Relaxed structures: Im-3m Li(110) on I4/mcm Mo5Si3(101)

12 cells of Li(110) on 2 of Mo5Si3(101), with [1-10] along [010]; the film is strained by +3.7% and −1.9% in the plane and −1.8% along its normal. The learned potential PET-MAD placed the film on the substrate, for up to three pairs of terminations. DFT then relaxed up to 6 Å on each side of the interface, with the rest of the substrate held and the rest of the film rigid, and the same atoms of each slab alone.

The interface (Li60Mo60Si36), relaxed in r2SCAN+rVV10:
156
Lattice="-6.4112 7.1904 0 -8.0644 -7.1904 0 0 0 35.84" pbc="T T F"
Mo -11.378 -0.784 6.56
Mo -4.14 -0.784 6.56
Si -7.24 -4.31 6.765
Si -10.778 -3.25 6.789
Si -6.414 2.881 6.765
Si -9.952 3.94 6.789
Mo -13.83 0.376 6.921
Mo -6.593 0.376 6.921
Mo -8.537 -2.062 7.013
Mo -7.71 5.128 7.013
Si -9.217 0.384 7.149
Si -1.979 0.384 7.149
Mo -11.35 1.823 7.301
Mo -4.112 1.823 7.301
Mo -5.861 -2.394 7.725
Mo -5.034 4.797 7.725
Mo -9.269 -4.695 8.326
Mo -8.443 2.496 8.326
Si -12.242 -0.183 8.881
Si -5.004 -0.183 8.881
Mo -10.216 -1.67 9.003
Mo -2.979 -1.67 9.003
Mo -7.559 -0.264 9.084
Mo -0.321 -0.264 9.084
Si -4.319 -3.845 9.157
Si -3.492 3.345 9.157
Mo -6.683 -4.996 9.309
Mo -5.856 2.194 9.309
Si -7.972 -2.834 9.494
Si -7.145 4.357 9.494
Mo -10.221 0.913 9.914
Mo -2.984 0.913 9.914
Mo -5.72 -2.192 10.543
Mo -4.893 4.998 10.543
Si -8.789 -5.666 10.945
Si -7.963 1.524 10.945
Mo -10.056 -3.507 11.195
Mo -9.229 3.683 11.195
Si -5.159 -4.601 11.33
Mo -8.378 -1.008 11.31
Mo -1.14 -1.008 11.31
Si -4.333 2.59 11.33
Mo -12.939 0.379 11.421
Mo -5.701 0.379 11.421
Si -10.935 -1.138 11.668
Si -3.697 -1.138 11.668
Mo -7.512 -3.808 12.063
Mo -6.686 3.382 12.063
Mo -10.068 1.04 12.733
Mo -2.83 1.04 12.733
Si -6.646 -1.631 13.128
Si -5.819 5.56 13.128
Mo -4.628 -3.137 13.374
Mo -3.799 4.057 13.377
Si -6.006 -5.344 13.491
Mo -9.208 -1.763 13.508
Si -5.176 1.847 13.485
Mo -8.378 5.434 13.5
Mo -8.352 -6.434 13.594
Mo -7.523 0.757 13.588
Si -9.618 -4.282 13.883
Si -8.79 2.908 13.886
Mo -11.86 -0.57 14.223
Mo -4.619 -0.573 14.213
Mo -7.354 -3.659 14.902
Mo -6.518 3.537 14.899
Si -9.608 0.015 15.335
Si -2.371 0.019 15.346
Mo -10.867 2.185 15.517
Mo -3.631 2.193 15.514
Mo -7.316 -1.107 15.733
Si -13.244 1.087 15.67
Si -5.995 1.079 15.656
Mo -9.21 4.69 15.723
Mo -6.493 6.086 15.744
Mo -10.009 -2.507 15.752
Si -5.328 -2.634 15.974
Si -4.487 4.573 15.973
Mo -9.133 -5.262 16.422
Mo -8.299 1.916 16.403
Mo -11.729 -0.418 17.07
Mo -4.468 -0.433 17.06
Si -7.486 4.11 17.501
Mo -6.284 -4.592 17.6
Mo -5.48 2.61 17.572
Si -8.364 -3.157 17.679
Mo -9.013 -0.744 17.822
Mo -3.678 -3.186 17.92
Mo -1.842 -0.703 17.862
Si -6.766 0.397 17.937
Si -7.64 -6.777 17.965
Mo -10.966 -3.152 17.959
Si -10.335 1.47 18.095
Si -3.153 1.511 18.071
Mo -6.168 -2.069 18.349
Mo -5.331 5.169 18.376
Li -8.088 2.043 19.277
Li -9.155 -5.31 19.385
Li -5.077 0.837 19.742
Li -10.862 -0.881 19.822
Li -12.458 0.876 19.765
Li -3.851 -1.33 19.935
Li -7.861 4.527 19.941
Li -9.211 -2.712 20.099
Li -10.761 3 20.227
Li -4.219 3.35 20.164
Li -7.457 -0.601 20.347
Li -6.937 -3.804 20.35
Li -6.48 6.656 20.732
Li -5.699 -2.172 22.147
Li -9.075 1.093 22.062
Li -6.262 3.62 22.138
Li -12.049 -1.363 22.206
Li -2.709 -0.015 22.156
Li -8.265 -5.065 22.469
Li -5.862 0.74 22.515
Li -2.97 2.908 22.464
Li -9.257 4.094 22.46
Li -8.765 -1.89 22.622
Li -11.861 1.695 22.586
Li -7.023 -3.69 24.793
Li -9.97 -3.09 24.793
Li -4.335 -1.293 24.793
Li -7.282 -0.694 24.793
Li -10.229 -0.094 24.793
Li -13.175 0.505 24.793
Li -1.647 1.104 24.793
Li -4.593 1.703 24.793
Li -7.54 2.302 24.793
Li -10.487 2.902 24.793
Li -4.852 4.699 24.793
Li -7.799 5.298 24.793
Li -8.361 -4.891 27.175
Li -5.673 -2.495 27.175
Li -8.62 -1.895 27.175
Li -11.567 -1.296 27.175
Li -2.985 -0.098 27.175
Li -5.932 0.501 27.175
Li -8.879 1.101 27.175
Li -11.826 1.7 27.175
Li -3.244 2.898 27.175
Li -6.191 3.497 27.175
Li -9.138 4.097 27.175
Li -6.449 6.493 27.175
Li -7.024 -3.686 29.505
Li -9.971 -3.087 29.505
Li -4.336 -1.29 29.505
Li -7.283 -0.69 29.505
Li -10.23 -0.091 29.505
Li -13.177 0.508 29.505
Li -1.648 1.107 29.505
Li -4.595 1.706 29.505
Li -7.542 2.306 29.505
Li -10.489 2.905 29.505
Li -4.854 4.702 29.505
Li -7.801 5.302 29.505

The strained slab of Im-3m Li(110) alone (Li60), relaxed in r2SCAN+rVV10:
60
Lattice="-6.4112 7.1904 0 -8.0644 -7.1904 0 0 0 23.04" pbc="T T F"
Li -7.008 -3.688 6.811
Li -9.955 -3.089 6.811
Li -4.32 -1.291 6.811
Li -7.267 -0.692 6.811
Li -10.214 -0.093 6.811
Li -13.161 0.506 6.811
Li -1.632 1.106 6.811
Li -4.579 1.705 6.811
Li -7.526 2.304 6.811
Li -10.473 2.903 6.811
Li -4.838 4.701 6.811
Li -7.785 5.3 6.811
Li -8.346 -4.892 9.139
Li -5.658 -2.495 9.139
Li -8.605 -1.896 9.139
Li -11.552 -1.297 9.139
Li -2.97 -0.098 9.139
Li -5.917 0.501 9.139
Li -8.864 1.1 9.139
Li -11.811 1.699 9.139
Li -3.229 2.897 9.139
Li -6.176 3.497 9.139
Li -9.123 4.096 9.139
Li -6.434 6.493 9.139
Li -7.006 -3.693 11.517
Li -9.953 -3.093 11.517
Li -4.318 -1.296 11.517
Li -7.265 -0.696 11.517
Li -10.212 -0.097 11.517
Li -13.159 0.502 11.517
Li -1.63 1.101 11.517
Li -4.577 1.7 11.517
Li -7.524 2.3 11.517
Li -10.471 2.899 11.517
Li -4.836 4.696 11.517
Li -7.782 5.296 11.517
Li -8.345 -4.894 13.899
Li -5.657 -2.497 13.899
Li -8.604 -1.898 13.899
Li -11.55 -1.299 13.899
Li -2.969 -0.101 13.899
Li -5.915 0.499 13.899
Li -8.862 1.098 13.899
Li -11.809 1.697 13.899
Li -3.227 2.895 13.899
Li -6.174 3.495 13.899
Li -9.121 4.094 13.899
Li -6.433 6.491 13.899
Li -7.008 -3.689 16.229
Li -9.955 -3.09 16.229
Li -4.32 -1.292 16.229
Li -7.267 -0.693 16.229
Li -10.213 -0.094 16.229
Li -13.16 0.505 16.229
Li -1.631 1.104 16.229
Li -4.578 1.704 16.229
Li -7.525 2.303 16.229
Li -10.472 2.902 16.229
Li -4.837 4.7 16.229
Li -7.784 5.299 16.229

The interface (Li60Mo60Si36), relaxed in r2SCAN+rVV10:
156
Lattice="-6.4112 7.1904 0 -8.0644 -7.1904 0 0 0 38.4" pbc="T T F"
Mo -9.366 -4.855 7.605
Mo -8.539 2.335 7.605
Mo -11.409 -0.698 8.131
Mo -4.171 -0.698 8.131
Si -7.02 -4.277 8.225
Si -6.194 2.914 8.225
Si -10.895 -3.138 8.432
Si -3.657 -3.138 8.432
Mo -13.845 0.463 8.549
Mo -6.607 0.463 8.549
Mo -8.521 -2.212 8.627
Mo -7.694 4.979 8.627
Si -9.177 0.199 8.777
Si -1.939 0.2 8.777
Mo -11.21 1.764 8.876
Mo -3.972 1.764 8.876
Mo -5.887 -2.353 9.405
Mo -5.06 4.838 9.405
Mo -9.232 -4.745 10.041
Mo -8.405 2.445 10.041
Si -12.215 -0.181 10.502
Si -4.977 -0.181 10.502
Mo -10.198 -1.698 10.643
Mo -2.96 -1.698 10.643
Mo -7.542 -0.26 10.735
Mo -0.305 -0.26 10.735
Si -10.739 3.326 10.785
Si -3.501 3.326 10.785
Mo -6.68 -5.005 10.921
Mo -5.853 2.185 10.921
Si -7.956 -2.831 11.158
Si -7.129 4.36 11.158
Mo -10.218 0.912 11.567
Mo -2.98 0.912 11.567
Mo -5.71 -2.196 12.206
Mo -4.883 4.995 12.206
Si -8.791 -5.686 12.624
Si -7.964 1.505 12.624
Mo -10.068 -3.515 12.842
Mo -9.241 3.676 12.842
Si -5.171 -4.611 12.955
Mo -8.377 -1.016 12.955
Mo -1.139 -1.016 12.955
Si -4.345 2.58 12.955
Mo -12.939 0.379 13.069
Mo -5.701 0.379 13.069
Si -10.935 -1.138 13.316
Si -3.697 -1.138 13.316
Mo -7.512 -3.808 13.711
Mo -6.686 3.382 13.711
Mo -10.068 1.04 14.381
Mo -2.83 1.04 14.381
Si -6.647 -1.629 14.762
Si -5.813 5.567 14.758
Mo -4.625 -3.142 15.044
Mo -3.796 4.057 15.039
Si -6.001 -5.346 15.13
Mo -9.214 -1.769 15.144
Si -5.175 1.85 15.125
Mo -8.38 5.425 15.133
Mo -8.356 -6.429 15.243
Mo -7.534 0.752 15.235
Si -9.605 -4.286 15.526
Si -8.77 2.905 15.518
Mo -11.856 -0.577 15.885
Mo -4.623 -0.574 15.88
Mo -7.328 -3.628 16.565
Mo -6.488 3.572 16.569
Si -2.362 0.029 16.94
Si -9.601 0.01 16.966
Mo -10.876 2.184 17.168
Mo -3.645 2.198 17.162
Si -6.847 -6.104 17.296
Si -6.04 1.095 17.276
Mo -10.037 -2.533 17.388
Mo -7.31 -1.117 17.378
Mo -9.197 4.668 17.371
Mo -6.465 6.081 17.371
Si -5.321 -2.641 17.783
Si -4.5 4.543 17.84
Mo -9.132 -5.268 18.04
Mo -8.323 1.937 18.008
Mo -4.497 -0.382 18.613
Mo -11.691 -0.375 18.662
Si -8.216 -3.141 19.146
Si -7.345 4.087 19.119
Mo -6.239 -4.707 19.21
Mo -5.418 2.436 19.211
Mo -1.907 -0.737 19.402
Mo -9.213 -0.767 19.485
Si -14.047 0.31 19.549
Si -6.857 0.324 19.523
Mo -10.825 -3.22 19.609
Mo -3.579 -3.14 19.57
Si -3.074 1.462 19.716
Si -10.313 1.542 19.769
Li -6.196 -2.025 20.187
Li -5.322 5.166 20.284
Li -7.975 2.236 20.806
Li -8.93 -5.252 20.946
Li -12.336 0.621 21.349
Li -3.905 -0.717 21.393
Li -8.409 -2.613 21.628
Li -7.609 4.838 21.612
Li -4.776 -4.019 21.813
Li -4.167 2.584 21.768
Li -6.582 0.131 21.986
Li -9.515 0.396 22.009
Li -11.126 -1.8 22.105
Li -1.96 0.31 23.329
Li -7.394 -4.573 23.723
Li -5.606 -2.063 23.832
Li -13.558 -0.467 23.796
Li -5.684 3.796 23.825
Li -9.167 4.56 23.844
Li -10.408 -3.926 23.945
Li -7.951 1.858 23.969
Li -8.439 -1.216 24.105
Li -4.925 0.82 24.171
Li -10.972 1.583 24.162
Li -9.016 -5.727 26.354
Li -6.328 -3.33 26.354
Li -9.275 -2.731 26.354
Li -12.222 -2.131 26.354
Li -3.64 -0.933 26.354
Li -6.587 -0.334 26.354
Li -9.533 0.265 26.354
Li -12.48 0.864 26.354
Li -3.898 2.063 26.354
Li -6.845 2.662 26.354
Li -9.792 3.261 26.354
Li -7.104 5.658 26.354
Li -7.666 -4.532 28.737
Li -10.613 -3.933 28.737
Li -4.978 -2.135 28.737
Li -7.925 -1.536 28.737
Li -10.872 -0.937 28.737
Li -13.819 -0.337 28.737
Li -2.29 0.262 28.737
Li -5.237 0.861 28.737
Li -8.184 1.46 28.737
Li -11.131 2.059 28.737
Li -5.496 3.857 28.737
Li -8.443 4.456 28.737
Li -9.017 -5.723 31.066
Li -6.329 -3.327 31.066
Li -9.276 -2.728 31.066
Li -12.223 -2.128 31.066
Li -3.641 -0.93 31.066
Li -6.588 -0.331 31.066
Li -9.535 0.268 31.066
Li -12.482 0.868 31.066
Li -3.9 2.066 31.066
Li -6.847 2.665 31.066
Li -9.794 3.264 31.066
Li -7.105 5.661 31.066

The interface (Li60Mo60Si36), relaxed in r2SCAN+rVV10:
156
Lattice="-6.4112 7.1904 0 -8.0644 -7.1904 0 0 0 35.84" pbc="T T F"
Si -7.277 -4.262 6.545
Si -6.451 2.928 6.545
Si -10.8 -3.139 6.677
Si -3.562 -3.139 6.677
Mo -8.509 -2.047 6.846
Mo -13.956 0.455 6.781
Mo -6.718 0.455 6.781
Mo -7.682 5.144 6.846
Si -9.389 0.335 7.069
Si -2.151 0.335 7.069
Mo -11.423 1.905 7.075
Mo -4.186 1.905 7.075
Mo -5.879 -2.402 7.59
Mo -5.052 4.788 7.59
Mo -9.278 -4.715 8.118
Mo -8.451 2.475 8.118
Si -12.231 -0.192 8.523
Si -4.993 -0.192 8.523
Mo -10.207 -1.688 8.822
Mo -2.969 -1.688 8.822
Mo -7.564 -0.228 8.903
Mo -0.326 -0.228 8.903
Si -10.721 3.337 8.944
Si -3.483 3.337 8.944
Mo -6.684 -4.981 9.089
Mo -5.857 2.209 9.089
Si -7.97 -2.841 9.273
Si -7.143 4.35 9.273
Mo -10.241 0.894 9.664
Mo -3.003 0.894 9.664
Mo -5.722 -2.198 10.325
Mo -4.895 4.992 10.325
Si -8.81 -5.668 10.753
Si -7.984 1.523 10.753
Mo -10.062 -3.51 10.981
Mo -9.236 3.68 10.981
Mo -8.38 -1.016 11.101
Mo -1.143 -1.016 11.101
Si -11.574 2.582 11.111
Si -4.336 2.582 11.111
Mo -12.946 0.371 11.193
Mo -5.708 0.371 11.193
Si -10.935 -1.138 11.452
Si -3.697 -1.138 11.452
Mo -7.512 -3.808 11.847
Mo -6.686 3.382 11.847
Mo -10.068 1.04 12.517
Mo -2.83 1.04 12.517
Si -6.646 -1.631 12.911
Si -5.819 5.56 12.911
Mo -4.641 -3.147 13.159
Mo -3.815 4.043 13.159
Si -5.998 -5.348 13.272
Mo -9.203 -1.753 13.272
Mo -1.966 -1.753 13.272
Si -5.171 1.843 13.272
Mo -8.339 -6.441 13.381
Mo -7.507 0.756 13.388
Si -9.609 -4.269 13.623
Si -8.789 2.926 13.638
Mo -11.861 -0.575 13.987
Mo -4.625 -0.575 14.015
Mo -7.345 -3.66 14.7
Mo -6.534 3.52 14.69
Si -9.612 0.026 15.082
Si -2.4 0.004 15.118
Mo -10.864 2.209 15.297
Mo -3.633 2.193 15.309
Si -13.233 1.097 15.447
Mo -10.059 -2.507 15.48
Mo -2.811 -2.505 15.525
Si -5.975 1.089 15.481
Mo -7.342 -1.078 15.553
Mo -6.523 6.125 15.55
Si -5.336 -2.599 15.795
Si -4.529 4.576 15.75
Mo -9.164 -5.261 16.142
Mo -8.316 1.94 16.166
Mo -11.695 -0.432 16.774
Mo -4.445 -0.44 16.915
Si -8.393 -3.04 17.309
Mo -6.351 -4.573 17.394
Mo -5.568 2.639 17.434
Si -7.578 4.182 17.405
Mo -9.079 -0.623 17.611
Mo -10.935 -3.173 17.71
Mo -1.813 -0.553 17.674
Mo -3.695 -3.256 17.759
Si -13.883 0.336 17.789
Si -6.731 0.31 17.778
Si -10.471 1.472 17.86
Si -3.286 1.549 17.942
Mo -6.272 -2.161 18.199
Mo -5.366 5.072 18.153
Mo -9.029 -5.143 18.671
Mo -8.195 2.063 18.755
Li -11.272 -0.614 19.6
Li -9 -2.554 19.748
Li -5.3 0.938 19.728
Li -8.217 4.778 19.845
Li -4.38 -1.61 20.016
Li -7.672 -0.428 20.148
Li -10.72 2.707 20.092
Li -6.869 -4.339 20.212
Li -3.306 3.223 20.15
Li -6.211 6.944 20.218
Li -2.567 0.421 20.308
Li -5.912 3.501 20.31
Li -9.669 0.651 22.021
Li -9.138 -5.184 22.066
Li -12.494 -1.803 22.099
Li -7.619 2.774 22.069
Li -6.557 -2.564 22.157
Li -9.569 -2.314 22.472
Li -6.522 0.271 22.453
Li -12.605 1.247 22.508
Li -10.143 3.803 22.484
Li -7.38 5.857 22.476
Li -3.807 -0.495 22.634
Li -4.215 2.356 22.617
Li -7.907 -4.113 24.812
Li -10.854 -3.514 24.812
Li -5.219 -1.716 24.812
Li -8.166 -1.117 24.812
Li -11.113 -0.517 24.812
Li -14.06 0.082 24.812
Li -2.531 0.681 24.812
Li -5.478 1.28 24.812
Li -8.425 1.879 24.812
Li -11.371 2.478 24.812
Li -5.737 4.276 24.812
Li -8.683 4.875 24.812
Li -9.246 -5.314 27.194
Li -6.558 -2.918 27.194
Li -9.505 -2.318 27.194
Li -12.451 -1.719 27.194
Li -3.869 -0.521 27.194
Li -6.816 0.078 27.194
Li -9.763 0.678 27.194
Li -12.71 1.277 27.194
Li -4.128 2.475 27.194
Li -7.075 3.074 27.194
Li -10.022 3.674 27.194
Li -7.334 6.07 27.194
Li -7.909 -4.109 29.524
Li -10.856 -3.51 29.524
Li -5.221 -1.713 29.524
Li -8.167 -1.114 29.524
Li -11.114 -0.514 29.524
Li -14.061 0.085 29.524
Li -2.532 0.684 29.524
Li -5.479 1.283 29.524
Li -8.426 1.883 29.524
Li -11.373 2.482 29.524
Li -5.738 4.279 29.524
Li -8.685 4.879 29.524
